Relaxed structures: Fm-3m Pt(111) on Pnnm FeAs2(010)

13 cells of Pt(111) on 6 of FeAs2(010), with [13-4] along [103]; the film is strained by +4.5% and −1.1% in the plane and −2.1% along its normal. The learned potential PET-MAD placed the film on the substrate, for up to three pairs of terminations. DFT then relaxed up to 6 Å on each side of the interface, with the rest of the substrate held and the rest of the film rigid, and the same atoms of each slab alone.

The interface (As96Fe48Pt78), relaxed in r2SCAN+rVV10:
222
Lattice="8.5907 5.2411 0 -8.5907 5.2411 0 0 0 50.4" pbc="T T F"
As -5.724 4.291 7.507
As -2.861 4.291 7.507
As 0.003 4.291 7.507
As 2.867 4.291 7.507
As 5.73 4.291 7.507
As 0.003 9.532 7.507
Fe -4.296 2.688 8.465
Fe -1.433 2.688 8.465
Fe 1.431 2.688 8.465
Fe 4.295 2.688 8.465
Fe -1.433 7.929 8.465
Fe 1.431 7.929 8.465
As 0.005 0.962 9.15
As -5.722 6.203 9.15
As -2.859 6.203 9.15
As 0.005 6.203 9.15
As 2.868 6.203 9.15
As 5.732 6.203 9.15
As -4.294 3.563 10.537
As -1.43 3.563 10.537
As 1.433 3.563 10.537
As 4.297 3.563 10.537
As -1.43 8.804 10.537
As 1.433 8.804 10.537
Fe 0.003 0.005 11.326
Fe -5.724 5.246 11.326
Fe -2.861 5.246 11.326
Fe 0.003 5.246 11.326
Fe 2.866 5.246 11.326
Fe 5.73 5.246 11.326
As -1.43 1.667 12.142
As 1.434 1.667 12.142
As -4.293 6.908 12.142
As -1.43 6.908 12.142
As 1.434 6.908 12.142
As 4.297 6.908 12.142
As -5.727 4.306 13.463
As -2.864 4.306 13.463
As 0 4.306 13.463
As 2.864 4.306 13.463
As 5.727 4.306 13.463
As 0 9.547 13.463
Fe -4.295 2.621 14.281
Fe -1.432 2.621 14.281
Fe 1.432 2.621 14.281
Fe 4.295 2.621 14.281
Fe -1.432 7.862 14.281
Fe 1.432 7.862 14.281
As 0 0.936 15.099
As -5.727 6.177 15.099
As -2.864 6.177 15.099
As 0 6.177 15.099
As 2.864 6.177 15.099
As 5.727 6.177 15.099
As -4.295 3.556 16.439
As -1.432 3.556 16.439
As 1.432 3.556 16.439
As 4.295 3.556 16.439
As -1.432 8.797 16.439
As 1.432 8.797 16.439
Fe 0 0 17.257
Fe -5.727 5.241 17.257
Fe -2.864 5.241 17.257
Fe 0 5.241 17.257
Fe 2.864 5.241 17.257
Fe 5.727 5.241 17.257
As -1.432 1.685 18.075
As 1.432 1.685 18.075
As -4.295 6.926 18.075
As -1.432 6.926 18.075
As 1.432 6.926 18.075
As 4.295 6.926 18.075
As -5.727 4.306 19.415
As -2.864 4.306 19.415
As 0 4.306 19.415
As 2.864 4.306 19.415
As 5.727 4.306 19.415
As 0 9.547 19.415
Fe -4.295 2.621 20.233
Fe -1.432 2.621 20.233
Fe 1.432 2.621 20.233
Fe 4.295 2.621 20.233
Fe -1.432 7.862 20.233
Fe 1.432 7.862 20.233
As 0 0.936 21.051
As -5.727 6.177 21.051
As -2.864 6.177 21.051
As 0 6.177 21.051
As 2.864 6.177 21.051
As 5.727 6.177 21.051
As -4.295 3.556 22.391
As -1.432 3.556 22.391
As 1.432 3.556 22.391
As 4.295 3.556 22.391
As -1.432 8.797 22.391
As 1.432 8.797 22.391
Fe 0 0 23.209
Fe -5.727 5.241 23.209
Fe -2.864 5.241 23.209
Fe 0 5.241 23.209
Fe 2.864 5.241 23.209
Fe 5.727 5.241 23.209
As -1.432 1.685 24.027
As 1.432 1.685 24.027
As -4.295 6.926 24.027
As -1.432 6.926 24.027
As 1.432 6.926 24.027
As 4.295 6.926 24.027
As -5.729 4.287 25.348
As -2.868 4.284 25.344
As 0.003 4.295 25.355
As 2.863 4.301 25.358
As 5.727 4.308 25.371
As -0.002 9.54 25.36
Fe -1.433 2.62 26.185
Fe 1.433 2.621 26.179
Fe 4.298 2.631 26.181
Fe -1.435 7.869 26.192
Fe 1.425 7.864 26.19
Fe 4.293 7.852 26.188
As 0.001 0.942 26.984
As -5.727 6.17 26.953
As -2.867 6.166 26.951
As 0.004 6.176 26.981
As 2.853 6.174 26.998
As 5.729 6.187 27.021
As -4.299 3.592 28.31
As -1.421 3.623 28.292
As 1.438 3.604 28.313
As 4.291 3.642 28.325
As -1.433 8.896 28.33
As 1.425 8.859 28.315
Fe 0.016 0.062 29.111
Fe -2.886 5.239 29.064
Fe -5.728 5.259 29.067
Fe 0.001 5.26 29.092
Fe 2.841 5.261 29.122
Fe 5.745 5.278 29.177
As -4.281 6.905 29.725
As -1.441 6.909 29.75
As 1.497 1.669 29.855
As -1.366 1.764 29.943
As 4.201 6.938 29.864
As 1.383 6.989 29.988
Pt 6.315 3.954 31.75
Pt -0.95 3.433 31.779
Pt -3.483 4.459 31.753
Pt 3.669 4.709 31.786
Pt -6.136 5.126 31.801
Pt 1 5.357 31.79
Pt 5.643 6.712 31.828
Pt 3.032 7.711 31.839
Pt 0.368 8.362 31.832
Pt -0.231 0.544 31.851
Pt 1.719 2.69 31.957
Pt -1.578 6.387 32.016
Pt -4.218 7.228 32.009
Pt 1.317 1.097 34.148
Pt -1.327 1.92 34.108
Pt -3.961 2.768 34.087
Pt 0.615 3.968 34.12
Pt -1.992 4.745 34.104
Pt 5.266 5.183 34.096
Pt -4.625 5.566 34.142
Pt 2.622 5.995 34.075
Pt 1.979 8.8 34.115
Pt -0.672 9.577 34.117
Pt 3.268 3.222 34.165
Pt 0.015 6.783 34.16
Pt -2.65 7.645 34.19
Pt 0.225 2.385 36.337
Pt -2.419 3.181 36.334
Pt -5.056 3.987 36.33
Pt 2.191 4.423 36.342
Pt -7.701 4.804 36.346
Pt -0.449 5.2 36.337
Pt 6.835 5.617 36.329
Pt -3.073 6.006 36.342
Pt 4.192 6.42 36.317
Pt -5.714 6.831 36.339
Pt 1.559 7.224 36.337
Pt 4.849 3.613 36.357
Pt -1.087 8.039 36.363
Pt -0.192 0.804 38.526
Pt 1.791 2.82 38.526
Pt -0.852 3.626 38.526
Pt 6.417 4.029 38.526
Pt -3.496 4.432 38.526
Pt 3.773 4.835 38.526
Pt -6.139 5.239 38.526
Pt 1.13 5.642 38.526
Pt -1.513 6.448 38.526
Pt 5.756 6.851 38.526
Pt -4.156 7.254 38.526
Pt 3.113 7.658 38.526
Pt 0.469 8.464 38.526
Pt 1.387 1.233 40.724
Pt -1.256 2.039 40.724
Pt -3.899 2.846 40.724
Pt 3.37 3.249 40.724
Pt 0.726 4.055 40.724
Pt -1.917 4.862 40.724
Pt 5.352 5.265 40.724
Pt -4.56 5.668 40.724
Pt 2.709 6.071 40.724
Pt 0.066 6.877 40.724
Pt -2.578 7.684 40.724
Pt 2.048 8.893 40.724
Pt -0.595 9.7 40.724
Pt 0.331 2.473 42.959
Pt -2.312 3.28 42.959
Pt 4.957 3.683 42.959
Pt -4.955 4.086 42.959
Pt 2.313 4.489 42.959
Pt -7.599 4.892 42.959
Pt -0.33 5.295 42.959
Pt 6.939 5.699 42.959
Pt -2.973 6.102 42.959
Pt 4.296 6.505 42.959
Pt -5.616 6.908 42.959
Pt 1.653 7.311 42.959
Pt -0.991 8.118 42.959

The strained slab of Fm-3m Pt(111) alone (Pt78), relaxed in r2SCAN+rVV10:
78
Lattice="8.5907 5.2411 0 -8.5907 5.2411 0 0 0 25.6" pbc="T T F"
Pt -0.284 0.698 7.297
Pt 1.699 2.711 7.296
Pt -0.944 3.517 7.296
Pt 6.325 3.922 7.297
Pt -3.588 4.324 7.296
Pt 3.682 4.726 7.296
Pt -6.231 5.131 7.297
Pt 1.039 5.532 7.296
Pt -1.605 6.337 7.297
Pt 5.663 6.744 7.297
Pt -4.247 7.146 7.296
Pt 3.02 7.549 7.297
Pt 0.377 8.355 7.297
Pt 1.298 1.122 9.536
Pt -1.346 1.928 9.536
Pt -3.989 2.735 9.536
Pt 3.281 3.137 9.535
Pt 0.637 3.943 9.536
Pt -2.006 4.749 9.536
Pt 5.262 5.153 9.535
Pt -4.649 5.557 9.535
Pt 2.619 5.959 9.535
Pt -0.023 6.765 9.535
Pt -2.666 7.572 9.535
Pt 1.959 8.782 9.536
Pt -0.684 9.589 9.535
Pt 0.228 2.363 11.722
Pt -2.416 3.17 11.722
Pt 4.854 3.572 11.721
Pt -5.059 3.976 11.722
Pt 2.21 4.379 11.721
Pt -7.702 4.782 11.722
Pt -0.433 5.185 11.721
Pt 6.836 5.588 11.722
Pt -3.076 5.992 11.721
Pt 4.193 6.395 11.721
Pt -5.72 6.798 11.722
Pt 1.55 7.201 11.721
Pt -1.093 8.007 11.721
Pt -0.184 0.778 13.902
Pt 1.799 2.793 13.902
Pt -0.844 3.6 13.902
Pt 6.425 4.003 13.902
Pt -3.488 4.406 13.902
Pt 3.781 4.809 13.902
Pt -6.131 5.212 13.902
Pt 1.138 5.616 13.902
Pt -1.505 6.422 13.902
Pt 5.764 6.825 13.902
Pt -4.149 7.228 13.902
Pt 3.12 7.631 13.902
Pt 0.477 8.438 13.902
Pt 1.395 1.207 16.1
Pt -1.248 2.013 16.1
Pt -3.891 2.82 16.1
Pt 3.378 3.223 16.1
Pt 0.734 4.029 16.1
Pt -1.909 4.835 16.1
Pt 5.36 5.239 16.1
Pt -4.552 5.642 16.1
Pt 2.717 6.045 16.1
Pt 0.073 6.851 16.1
Pt -2.57 7.657 16.1
Pt 2.056 8.867 16.1
Pt -0.587 9.673 16.1
Pt 0.339 2.447 18.334
Pt -2.304 3.253 18.334
Pt 4.965 3.657 18.334
Pt -4.948 4.06 18.334
Pt 2.321 4.463 18.334
Pt -7.591 4.866 18.334
Pt -0.322 5.269 18.334
Pt 6.947 5.673 18.334
Pt -2.965 6.076 18.334
Pt 4.304 6.479 18.334
Pt -5.608 6.882 18.334
Pt 1.661 7.285 18.334
Pt -0.983 8.091 18.334
